Relaxed surfaces of LaSrCu2Ge2N2 (P4mm)

Miller indices refer to the conventional cell with roughly a = 3.9 Å, c = 8.7 Å. A slab's termination, or an adsorbate's site, needn't be the most stable one. Unless it was free, the lattice is the bulk crystal's, which may come from another functional.

A (111) slab (6 Cu, 6 Ge, 3 La, 6 N and 3 Sr atoms), relaxed in RPBE with the first 13 atoms held:
24
Lattice="5.6093 0 0 2.8046 9.3912 0 0 0 22.8005" pbc="T T F"
Ge 5.609 5.817 6.418
Sr 2.804 7.3 7.131
N 5.609 7.519 7.237
Cu 1.352 4.023 7.513
Cu 4.257 4.023 7.513
La 2.804 0.341 7.988
N 5.609 0.206 8.056
Ge 5.609 2.087 8.239
Ge 2.805 4.866 9.247
Sr 5.609 6.418 9.732
N 2.805 6.671 9.812
Cu 1.402 3.044 10.146
Cu 4.207 3.044 10.146
La 2.805 8.96 10.529
N 5.609 8.849 10.558
Ge 2.805 1.302 11.112
Ge 5.609 4.035 12.023
Sr 2.805 5.62 12.38
N 5.609 5.892 12.443
Cu 1.281 2.063 12.793
Cu 4.328 2.062 12.793
N 2.803 8.066 12.899
La 5.61 8.089 13.031
Ge 5.61 0.254 13.935

A (111) slab with N added as an adsorbate (6 Cu, 6 Ge, 3 La, 7 N and 3 Sr atoms), relaxed in RPBE with the first 13 atoms held:
25
Lattice="5.6093 0 0 2.8046 9.3912 0 0 0 22.8005" pbc="T T F"
Ge 5.61 0.249 6.382
La 5.61 8.073 7.272
N 2.804 8.047 7.402
Cu 1.29 2.031 7.555
Cu 4.32 2.03 7.555
Sr 2.805 5.605 7.912
N 5.61 5.878 7.855
Ge 5.609 4.019 8.282
Ge 2.805 1.25 9.247
N 5.609 8.829 9.814
La 2.805 8.928 9.783
Cu 1.402 3.044 10.155
Cu 4.207 3.044 10.155
N 2.824 6.61 10.538
Sr 5.609 6.354 10.567
Ge 2.784 4.831 11.132
N 5.422 0.081 12.208
La 2.842 0.297 12.416
Cu 4.349 3.8 12.667
Ge 5.628 1.794 12.956
Cu 1.736 3.917 13.085
N 5.584 7.313 13.149
Sr 2.84 7.214 13.207
N 1.744 2.039 13.525
Ge 5.662 5.595 13.787

A (111) slab with N added as an adsorbate (6 Cu, 6 Ge, 3 La, 7 N and 3 Sr atoms), relaxed in RPBE with the first 13 atoms held:
25
Lattice="5.6093 0 0 2.8046 9.3912 0 0 0 22.8005" pbc="T T F"
Ge 5.609 5.817 6.418
Sr 2.804 7.3 7.131
N 5.609 7.519 7.237
Cu 1.352 4.023 7.513
Cu 4.257 4.023 7.513
La 2.804 0.341 7.988
N 5.609 0.206 8.056
Ge 5.609 2.087 8.239
Ge 2.805 4.866 9.247
Sr 5.609 6.418 9.732
N 2.805 6.671 9.812
Cu 1.402 3.044 10.146
Cu 4.207 3.044 10.146
N 5.592 8.894 10.465
La 2.781 8.964 10.476
Ge 2.799 1.325 11.097
Ge 5.648 4.024 11.955
Sr 2.814 5.625 12.37
N 5.634 5.855 12.44
Cu 4.413 2.247 13.024
La 5.508 8.102 13.046
N 2.957 8.184 12.984
N 2.866 1.138 13.07
Cu 1.24 2.154 13.121
Ge 5.488 0.212 14.162

A (111) slab with N added as an adsorbate (6 Cu, 6 Ge, 3 La, 7 N and 3 Sr atoms), relaxed in RPBE with the first 13 atoms held:
25
Lattice="5.6093 0 0 2.8046 9.3912 0 0 0 22.8005" pbc="T T F"
Ge 5.609 5.817 6.418
Sr 2.804 7.3 7.131
N 5.609 7.519 7.237
Cu 1.352 4.023 7.513
Cu 4.257 4.023 7.513
La 2.804 0.341 7.988
N 5.609 0.206 8.056
Ge 5.609 2.087 8.239
Ge 2.805 4.866 9.247
Sr 5.609 6.418 9.732
N 2.805 6.671 9.812
Cu 1.402 3.044 10.146
Cu 4.207 3.044 10.146
N 5.67 8.885 10.413
La 2.784 8.95 10.543
Ge 2.771 1.301 10.994
Ge 5.636 4.006 12.051
Sr 2.844 5.648 12.402
N 5.7 5.825 12.416
Cu 1.356 2.088 12.799
Cu 4.2 2.156 12.796
N 3.137 8.088 12.862
La 5.584 8.172 13.085
Ge 0.161 0.279 13.976
N 3.962 0.687 13.967
